Relaxed point defects in MnMg3O4 (Pm-3m)

Each is one defect in a periodic cell, named by the atoms that it adds and removes. Nearby atoms may have rearranged, and its site needn't be the most stable one. Unless it was free, the lattice is the bulk crystal's, which may come from another functional.

One interstitial H atom (HMg12Mn4O16, net moment 1 μB), relaxed in r2SCAN+U with the lattice free:
33
Lattice="0 4.3013 -4.3013 -0.0182 4.2842 4.2842 8.6037 -0.0183 -0.0183" pbc="T T T"
Mg 2.175 4.273 -2.18
O 4.325 4.275 -2.184
Mg 6.467 4.283 -2.166
Mg 8.587 2.166 -2.138
O 0.018 4.296 -2.13
O 2.243 4.182 -0.122
Mg 2.189 6.44 -0.054
O 8.5 6.483 -0.114
Mn 0.002 0.02 0.018
O 6.457 -0.006 -0.008
Mg 2.175 2.123 -0.03
O 4.325 2.119 -0.028
Mg 6.467 2.137 -0.02
O 0.018 2.173 -0.007
Mn 4.345 4.266 -0.037
O 6.489 4.276 -0.027
O 4.303 6.419 -0.036
Mg 6.439 6.428 -0.044
Mn 0.074 4.373 0.07
H 0.981 5.245 0.942
O 2.163 2.132 2.13
Mg 4.319 2.112 2.11
O 6.425 2.109 2.107
Mg 8.579 2.117 2.115
Mg 2.189 4.249 2.137
O 4.303 4.267 2.116
Mg 6.439 4.26 2.125
O 2.175 6.418 2.115
Mg 4.312 6.419 2.116
O 6.45 6.42 2.117
O 8.5 4.189 2.179
O 2.147 4.265 4.263
Mn 4.315 4.27 4.268
